Relaxed structures: 4H SiC(0001)B on C2/m MnPS3(001)

4 cells of SiC(0001)B on 1 of MnPS3(001), with [2-1-10] along [1-10]; the film is strained by −2.0% and −2.0% in the plane and +0.5% along its normal. The learned potential PET-MAD placed the film on the substrate, for up to three pairs of terminations. DFT then relaxed up to 6 Å on each side of the interface, with the rest of the substrate held and the rest of the film rigid, and the same atoms of each slab alone.

The interface (40 C, 6 Mn, 6 P, 18 S and 40 Si atoms), relaxed in r2SCAN+rVV10:
110
Lattice="3.0137 -5.2192 0 6.0274 0 0 0 0 56" pbc="T T F"
S 3.032 -3.523 6.721
S 6.046 -1.696 6.721
S 3.108 0 6.729
P 5.069 0 7.241
Mn 5.066 -3.475 8.338
Mn 2.052 -1.744 8.338
P 5.063 0 9.436
S 0.997 0 9.947
S 7.1 -3.523 9.955
S 4.086 -1.696 9.955
S 5.019 -3.523 13.218
S 2.006 -1.696 13.218
S 5.095 0 13.226
P 1.029 0 13.738
Mn 7.054 -3.475 14.835
Mn 4.04 -1.744 14.835
P 1.023 0 15.932
S 2.985 0 16.444
S 3.06 -3.523 16.452
S 6.074 -1.696 16.452
S 4.071 -5.213 19.742
S 7.039 -3.521 19.732
S 4.022 -1.692 19.726
P 6.042 -5.218 20.246
Mn 3.046 -3.418 21.319
Mn 6.071 -1.783 21.315
P 2.926 -0.009 22.454
S 4.967 -0.005 22.925
S 5.024 -3.502 22.966
S 2.005 -1.714 22.989
Si 4.988 -0.122 25.298
C 3.392 -4.527 26.186
C 6.58 -4.527 26.185
C 4.986 -1.762 26.186
C 1.972 -1.867 26.305
Si 4.986 -3.604 26.591
Si 7.999 -3.517 26.941
Si 3.402 -1.04 26.94
Si 6.57 -1.04 26.94
C 4.985 -3.604 28.63
C 7.999 -3.608 28.805
C 3.481 -0.993 28.805
C 6.489 -0.993 28.804
Si 3.491 -4.467 29.38
Si 6.479 -4.467 29.38
Si 1.972 -1.865 29.418
Si 4.986 -1.879 29.38
C 3.479 -4.474 31.278
C 6.492 -4.474 31.278
C 1.972 -1.864 31.278
C 4.986 -1.864 31.278
Si 3.479 -2.734 31.926
Si 6.492 -2.734 31.926
Si 1.972 -0.125 31.926
Si 4.986 -0.125 31.926
C 3.479 -2.734 33.813
C 6.493 -2.734 33.813
C 1.972 -0.125 33.813
C 4.986 -0.125 33.813
Si 3.479 -4.474 34.456
Si 6.493 -4.474 34.456
Si 1.972 -1.864 34.456
Si 4.986 -1.864 34.456
C 3.479 -4.474 36.335
C 6.492 -4.474 36.335
C 1.972 -1.865 36.335
C 4.986 -1.865 36.335
Si 4.986 -3.604 36.983
Si 7.999 -3.604 36.983
Si 3.479 -0.995 36.983
Si 6.492 -0.995 36.983
C 4.985 -3.604 38.87
C 7.999 -3.604 38.87
C 3.479 -0.995 38.87
C 6.492 -0.995 38.87
Si 3.478 -4.474 39.512
Si 6.492 -4.474 39.512
Si 1.972 -1.864 39.512
Si 4.985 -1.864 39.512
C 3.479 -4.474 41.392
C 6.492 -4.474 41.392
C 1.972 -1.864 41.392
C 4.986 -1.864 41.392
Si 3.479 -2.734 42.039
Si 6.492 -2.734 42.039
Si 1.972 -0.125 42.039
Si 4.986 -0.125 42.039
C 3.479 -2.734 43.927
C 6.493 -2.734 43.927
C 1.972 -0.125 43.927
C 4.986 -0.125 43.927
Si 3.479 -4.474 44.569
Si 6.493 -4.474 44.569
Si 1.972 -1.864 44.569
Si 4.986 -1.864 44.569
C 3.478 -4.473 46.441
C 6.493 -4.466 46.465
C 1.965 -1.868 46.466
C 4.994 -1.869 46.465
Si 3.479 -0.994 47.018
Si 4.961 -3.618 47.123
Si 8.025 -3.618 47.125
Si 6.492 -0.965 47.124
C 4.975 -3.609 48.989
C 8.019 -3.613 48.992
C 3.478 -0.993 49.018
C 6.492 -0.976 48.992
Si 6.495 -4.42 49.276
Si 1.927 -1.888 49.273
Si 5.029 -1.887 49.276

The strained slab of 4H SiC(0001)B alone (40 C and 40 Si atoms), relaxed in r2SCAN+rVV10:
80
Lattice="3.0137 -5.2192 0 6.0274 0 0 0 0 38.4" pbc="T T F"
Si 4.987 -0.124 7.254
C 3.399 -4.521 8.15
C 6.576 -4.521 8.15
C 1.974 -1.864 8.2
C 4.988 -1.77 8.15
Si 4.987 -3.604 8.544
Si 8.001 -3.496 8.864
Si 3.387 -1.048 8.864
Si 6.588 -1.048 8.864
C 4.988 -3.604 10.57
C 8.001 -3.609 10.732
C 3.485 -0.992 10.732
C 6.49 -0.992 10.733
Si 3.494 -4.466 11.31
Si 6.482 -4.467 11.311
Si 1.974 -1.865 11.346
Si 4.988 -1.88 11.31
C 3.481 -4.474 13.206
C 6.495 -4.474 13.206
C 1.974 -1.865 13.206
C 4.988 -1.865 13.206
Si 3.481 -2.735 13.854
Si 6.495 -2.735 13.854
Si 1.974 -0.125 13.854
Si 4.988 -0.125 13.854
C 3.481 -2.735 15.741
C 6.495 -2.735 15.741
C 1.974 -0.125 15.741
C 4.988 -0.125 15.741
Si 3.481 -4.474 16.384
Si 6.495 -4.474 16.384
Si 1.974 -1.865 16.384
Si 4.988 -1.865 16.384
C 3.481 -4.474 18.263
C 6.495 -4.474 18.263
C 1.974 -1.865 18.263
C 4.988 -1.865 18.263
Si 4.988 -3.605 18.911
Si 8.002 -3.605 18.911
Si 3.481 -0.995 18.911
Si 6.495 -0.995 18.911
C 4.988 -3.604 20.798
C 8.001 -3.604 20.798
C 3.481 -0.995 20.798
C 6.494 -0.995 20.798
Si 3.481 -4.474 21.44
Si 6.494 -4.474 21.44
Si 1.974 -1.865 21.44
Si 4.988 -1.865 21.44
C 3.481 -4.474 23.32
C 6.495 -4.474 23.32
C 1.974 -1.865 23.32
C 4.988 -1.865 23.32
Si 3.481 -2.735 23.968
Si 6.495 -2.735 23.968
Si 1.974 -0.125 23.968
Si 4.988 -0.125 23.968
C 3.481 -2.735 25.855
C 6.495 -2.735 25.855
C 1.974 -0.125 25.855
C 4.988 -0.125 25.855
Si 3.481 -4.474 26.497
Si 6.495 -4.474 26.497
Si 1.974 -1.865 26.497
Si 4.988 -1.865 26.497
C 3.481 -4.473 28.369
C 6.495 -4.466 28.393
C 1.967 -1.868 28.393
C 4.996 -1.869 28.393
Si 3.482 -0.995 28.946
Si 4.963 -3.619 29.051
Si 8.028 -3.619 29.052
Si 6.495 -0.965 29.052
C 4.977 -3.61 30.917
C 8.021 -3.614 30.92
C 3.48 -0.994 30.946
C 6.494 -0.976 30.92
Si 6.497 -4.42 31.203
Si 1.93 -1.889 31.201
Si 5.032 -1.887 31.204

The interface (40 C, 6 Mn, 6 P, 18 S and 40 Si atoms), relaxed in r2SCAN+rVV10:
110
Lattice="3.0137 -5.2192 0 6.0274 0 0 0 0 56" pbc="T T F"
S 3.032 -3.523 6.702
S 6.046 -1.696 6.702
S 3.108 0 6.71
P 5.069 0 7.222
Mn 5.066 -3.475 8.319
Mn 2.052 -1.744 8.319
P 5.063 0 9.417
S 7.1 -3.523 9.937
S 4.086 -1.696 9.937
S 0.997 0 9.929
S 5.019 -3.523 13.199
S 2.006 -1.696 13.199
S 5.095 0 13.207
P 1.029 0 13.719
Mn 7.054 -3.475 14.816
Mn 4.04 -1.744 14.816
P 1.023 0 15.913
S 3.06 -3.523 16.433
S 6.074 -1.696 16.433
S 2.985 0 16.425
S 4.069 -5.215 19.725
S 7.038 -3.523 19.716
S 4.021 -1.694 19.709
P 3.027 -0.001 20.23
Mn 3.045 -3.42 21.303
Mn 6.068 -1.785 21.299
P 2.924 -0.011 22.438
S 5.022 -3.505 22.95
S 4.965 -0.009 22.908
S 2.003 -1.717 22.976
Si 4.975 -0.152 25.279
C 3.379 -4.558 26.171
C 6.566 -4.559 26.169
C 4.973 -1.793 26.169
C 1.958 -1.899 26.306
Si 4.973 -3.635 26.573
Si 7.985 -3.554 26.924
Si 3.394 -1.069 26.924
Si 6.551 -1.069 26.925
C 4.972 -3.636 28.612
C 7.985 -3.645 28.784
C 3.472 -1.023 28.784
C 6.472 -1.023 28.785
Si 3.479 -2.775 29.371
Si 6.464 -2.775 29.371
Si 4.972 -0.157 29.406
Si 1.958 -0.14 29.37
C 3.465 -2.767 31.273
C 6.479 -2.767 31.273
C 1.958 -0.157 31.273
C 4.972 -0.157 31.273
Si 4.972 -3.637 31.915
Si 7.985 -3.637 31.915
Si 3.465 -1.027 31.915
Si 6.479 -1.027 31.915
C 4.972 -3.637 33.794
C 7.986 -3.637 33.794
C 3.465 -1.027 33.794
C 6.479 -1.027 33.794
Si 3.465 -4.507 34.442
Si 6.479 -4.507 34.442
Si 1.958 -1.897 34.442
Si 4.972 -1.897 34.442
C 3.465 -4.507 36.329
C 6.479 -4.507 36.329
C 1.958 -1.897 36.329
C 4.972 -1.897 36.329
Si 4.972 -3.637 36.972
Si 7.986 -3.637 36.972
Si 3.465 -1.027 36.972
Si 6.479 -1.027 36.972
C 4.972 -3.637 38.851
C 7.986 -3.637 38.851
C 3.465 -1.027 38.851
C 6.479 -1.027 38.851
Si 3.465 -2.767 39.499
Si 6.479 -2.767 39.499
Si 1.958 -0.158 39.499
Si 4.972 -0.158 39.499
C 3.465 -2.767 41.386
C 6.479 -2.767 41.386
C 1.958 -0.157 41.386
C 4.972 -0.157 41.386
Si 4.972 -3.637 42.028
Si 7.985 -3.637 42.028
Si 3.465 -1.027 42.028
Si 6.479 -1.027 42.028
C 4.972 -3.637 43.908
C 7.986 -3.637 43.908
C 3.465 -1.027 43.908
C 6.479 -1.027 43.908
Si 3.465 -4.507 44.556
Si 6.479 -4.507 44.556
Si 1.958 -1.897 44.556
Si 4.972 -1.897 44.556
C 4.971 -1.898 46.444
C 3.468 -4.51 46.452
C 6.473 -4.508 46.451
C 1.956 -1.892 46.452
Si 7.985 -3.636 47.015
Si 4.97 -3.647 47.106
Si 3.456 -1.022 47.104
Si 6.486 -1.023 47.107
C 4.969 -3.649 48.989
C 7.984 -3.639 49.013
C 3.457 -1.025 48.983
C 6.487 -1.023 48.989
Si 3.499 -2.748 49.291
Si 6.44 -2.748 49.291
Si 4.97 -0.202 49.294

The strained slab of 4H SiC(0001)B alone (40 C and 40 Si atoms), relaxed in r2SCAN+rVV10:
80
Lattice="3.0137 -5.2192 0 6.0274 0 0 0 0 38.4" pbc="T T F"
Si 3.466 -2.768 7.241
C 3.466 -4.415 8.13
C 2.039 -1.945 8.13
C 4.892 -1.945 8.13
C 6.48 -4.508 8.191
Si 6.479 -1.028 8.521
Si 5.064 -3.691 8.845
Si 7.895 -3.691 8.845
Si 3.466 -0.922 8.845
C 6.48 -1.028 10.547
C 4.965 -3.633 10.708
C 7.994 -3.633 10.708
C 3.466 -1.037 10.708
Si 3.466 -2.768 11.328
Si 6.479 -2.751 11.299
Si 1.944 -0.167 11.299
Si 4.988 -0.167 11.299
C 3.466 -2.768 13.197
C 6.479 -2.768 13.197
C 1.959 -0.159 13.197
C 4.973 -0.159 13.197
Si 4.973 -3.638 13.839
Si 7.986 -3.638 13.839
Si 3.466 -1.028 13.839
Si 6.479 -1.028 13.839
C 4.973 -3.638 15.719
C 7.987 -3.638 15.719
C 3.466 -1.028 15.719
C 6.48 -1.028 15.719
Si 3.466 -4.508 16.367
Si 6.48 -4.508 16.367
Si 1.959 -1.898 16.367
Si 4.973 -1.898 16.367
C 3.466 -4.508 18.254
C 6.48 -4.508 18.254
C 1.959 -1.898 18.254
C 4.973 -1.898 18.254
Si 4.973 -3.638 18.896
Si 7.987 -3.638 18.896
Si 3.466 -1.028 18.896
Si 6.48 -1.028 18.896
C 4.973 -3.638 20.776
C 7.987 -3.638 20.776
C 3.466 -1.028 20.776
C 6.48 -1.028 20.776
Si 3.466 -2.768 21.424
Si 6.48 -2.768 21.424
Si 1.959 -0.159 21.424
Si 4.973 -0.159 21.424
C 3.466 -2.768 23.31
C 6.479 -2.768 23.31
C 1.959 -0.159 23.31
C 4.973 -0.159 23.31
Si 4.973 -3.638 23.953
Si 7.986 -3.638 23.953
Si 3.466 -1.028 23.953
Si 6.479 -1.028 23.953
C 4.973 -3.638 25.832
C 7.987 -3.638 25.832
C 3.466 -1.028 25.832
C 6.48 -1.028 25.832
Si 3.466 -4.508 26.48
Si 6.48 -4.508 26.48
Si 1.959 -1.898 26.48
Si 4.973 -1.898 26.48
C 3.469 -4.511 28.376
C 6.474 -4.509 28.376
C 1.957 -1.893 28.376
C 4.972 -1.899 28.368
Si 7.986 -3.637 28.939
Si 4.971 -3.648 29.031
Si 3.457 -1.024 29.028
Si 6.486 -1.024 29.031
C 4.97 -3.65 30.914
C 7.984 -3.64 30.938
C 3.458 -1.026 30.908
C 6.488 -1.024 30.913
Si 3.5 -2.749 31.216
Si 6.441 -2.749 31.215
Si 4.971 -0.203 31.218

The interface (40 C, 6 Mn, 6 P, 18 S and 40 Si atoms), relaxed in r2SCAN+rVV10:
110
Lattice="3.0137 -5.2192 0 6.0274 0 0 0 0 57.6" pbc="T T F"
S 3.032 -3.523 6.963
S 6.046 -1.696 6.963
S 3.108 0 6.97
P 5.069 0 7.482
Mn 5.066 -3.475 8.579
Mn 2.052 -1.744 8.579
P 5.063 0 9.677
S 7.1 -3.523 10.197
S 4.086 -1.696 10.197
S 0.997 0 10.189
S 5.019 -3.523 13.459
S 2.006 -1.696 13.459
S 5.095 0 13.467
P 1.029 0 13.979
Mn 7.054 -3.475 15.076
Mn 4.04 -1.744 15.076
P 1.023 0 16.174
S 3.06 -3.523 16.693
S 6.074 -1.696 16.693
S 2.985 0 16.685
S 6.895 -3.559 19.928
S 3.881 -1.729 19.928
S 0.944 -0.034 19.941
P 2.905 -0.034 20.474
Mn 2.896 -3.509 21.522
Mn 5.908 -1.778 21.523
P 2.891 -0.032 22.682
S 4.917 -3.532 23.136
S 1.904 -1.753 23.139
S 4.864 -0.032 23.173
C 2.547 -0.071 25.977
C 4.043 -2.65 26.142
C 7.063 -2.651 26.151
Si 4.147 -4.41 26.608
Si 6.968 -4.413 26.616
Si 2.542 -1.744 26.584
Si 5.55 -1.721 26.617
C 4.034 -4.403 28.504
C 7.074 -4.403 28.509
C 2.539 -1.791 28.523
C 5.552 -1.77 28.518
Si 5.553 -3.525 29.13
Si 2.54 -3.523 29.15
Si 1.04 -0.919 29.158
Si 4.038 -0.919 29.161
C 2.538 -3.528 31.043
C 5.552 -3.527 31.03
C 1.031 -0.917 31.046
C 4.045 -0.917 31.047
Si 4.044 -4.397 31.678
Si 7.058 -4.397 31.678
Si 2.538 -1.788 31.678
Si 5.551 -1.788 31.678
C 4.045 -4.397 33.557
C 7.058 -4.397 33.557
C 2.538 -1.788 33.557
C 5.552 -1.788 33.557
Si 4.045 -2.658 34.205
Si 7.058 -2.658 34.205
Si 2.538 -0.048 34.205
Si 5.552 -0.048 34.205
C 4.045 -2.658 36.092
C 7.059 -2.658 36.092
C 2.538 -0.048 36.092
C 5.552 -0.048 36.092
Si 4.045 -4.397 36.734
Si 7.059 -4.397 36.734
Si 2.538 -1.788 36.734
Si 5.552 -1.788 36.734
C 4.045 -4.397 38.614
C 7.058 -4.397 38.614
C 2.538 -1.788 38.614
C 5.551 -1.788 38.614
Si 2.538 -3.528 39.262
Si 5.552 -3.528 39.262
Si 1.031 -0.918 39.262
Si 4.045 -0.918 39.262
C 2.538 -3.527 41.149
C 5.551 -3.527 41.149
C 1.031 -0.918 41.149
C 4.044 -0.918 41.149
Si 4.044 -4.397 41.791
Si 7.058 -4.397 41.791
Si 2.538 -1.788 41.791
Si 5.551 -1.788 41.791
C 4.045 -4.397 43.67
C 7.058 -4.397 43.67
C 2.538 -1.788 43.67
C 5.552 -1.788 43.67
Si 4.045 -2.658 44.318
Si 7.058 -2.658 44.318
Si 2.538 -0.048 44.318
Si 5.552 -0.048 44.318
C 4.063 -2.646 46.224
C 7.038 -2.647 46.225
C 5.55 -0.07 46.224
C 2.535 -0.048 46.182
Si 4.051 -4.402 46.793
Si 7.049 -4.402 46.793
Si 2.536 -1.779 46.793
Si 5.55 -1.787 46.979
C 4.036 -4.394 48.657
C 7.062 -4.396 48.658
C 2.536 -1.795 48.656
Si 2.535 -3.528 48.946
C 5.55 -1.789 49.181
Si 5.55 -3.723 49.528
Si 1.196 -0.823 49.525
Si 3.877 -0.824 49.528
C 2.538 -0.054 50.664

The strained slab of 4H SiC(0001)B alone (40 C and 40 Si atoms), relaxed in r2SCAN+rVV10:
80
Lattice="3.0137 -5.2192 0 6.0274 0 0 0 0 38.4" pbc="T T F"
C 4.002 -2.658 6.936
C 7.051 -2.657 6.937
C 2.513 -0.079 6.938
Si 4.068 -4.379 7.417
Si 6.985 -4.379 7.415
Si 5.526 -1.855 7.417
Si 2.513 -1.798 7.437
C 4 -4.417 9.334
C 7.05 -4.417 9.334
C 5.525 -1.777 9.334
C 2.511 -1.797 9.38
Si 5.525 -3.537 9.942
Si 2.511 -3.531 9.982
Si 1.01 -0.93 9.982
Si 4.013 -0.93 9.982
C 2.511 -3.54 11.875
C 5.525 -3.537 11.851
C 1.002 -0.926 11.875
C 4.021 -0.926 11.875
Si 4.018 -4.407 12.501
Si 7.032 -4.407 12.501
Si 2.511 -1.797 12.501
Si 5.525 -1.797 12.501
C 4.019 -4.407 14.38
C 7.032 -4.407 14.38
C 2.512 -1.798 14.38
C 5.525 -1.798 14.38
Si 4.018 -2.667 15.028
Si 7.032 -2.667 15.028
Si 2.512 -0.058 15.028
Si 5.525 -0.058 15.028
C 4.019 -2.667 16.915
C 7.032 -2.667 16.915
C 2.512 -0.058 16.915
C 5.526 -0.058 16.915
Si 4.019 -4.407 17.557
Si 7.032 -4.407 17.557
Si 2.512 -1.797 17.557
Si 5.526 -1.797 17.557
C 4.018 -4.407 19.437
C 7.032 -4.407 19.437
C 2.511 -1.798 19.437
C 5.525 -1.798 19.437
Si 2.512 -3.537 20.085
Si 5.525 -3.537 20.085
Si 1.005 -0.928 20.085
Si 4.018 -0.928 20.085
C 2.511 -3.537 21.972
C 5.525 -3.537 21.972
C 1.004 -0.928 21.972
C 4.018 -0.928 21.972
Si 4.018 -4.407 22.614
Si 7.032 -4.407 22.614
Si 2.511 -1.797 22.614
Si 5.525 -1.797 22.614
C 4.019 -4.407 24.494
C 7.032 -4.407 24.494
C 2.512 -1.798 24.494
C 5.525 -1.798 24.494
Si 4.018 -2.667 25.141
Si 7.032 -2.667 25.141
Si 2.512 -0.058 25.141
Si 5.525 -0.058 25.141
C 4.037 -2.656 27.047
C 7.012 -2.656 27.048
C 2.509 -0.058 27.005
C 5.524 -0.079 27.047
Si 4.024 -4.411 27.616
Si 7.022 -4.412 27.616
Si 2.51 -1.789 27.616
Si 5.524 -1.797 27.802
C 4.01 -4.404 29.48
C 7.035 -4.405 29.481
C 2.509 -1.804 29.479
Si 2.509 -3.538 29.769
C 5.523 -1.799 30.004
Si 1.17 -0.833 30.348
Si 5.524 -3.732 30.351
Si 3.85 -0.834 30.351
C 2.512 -0.064 31.487
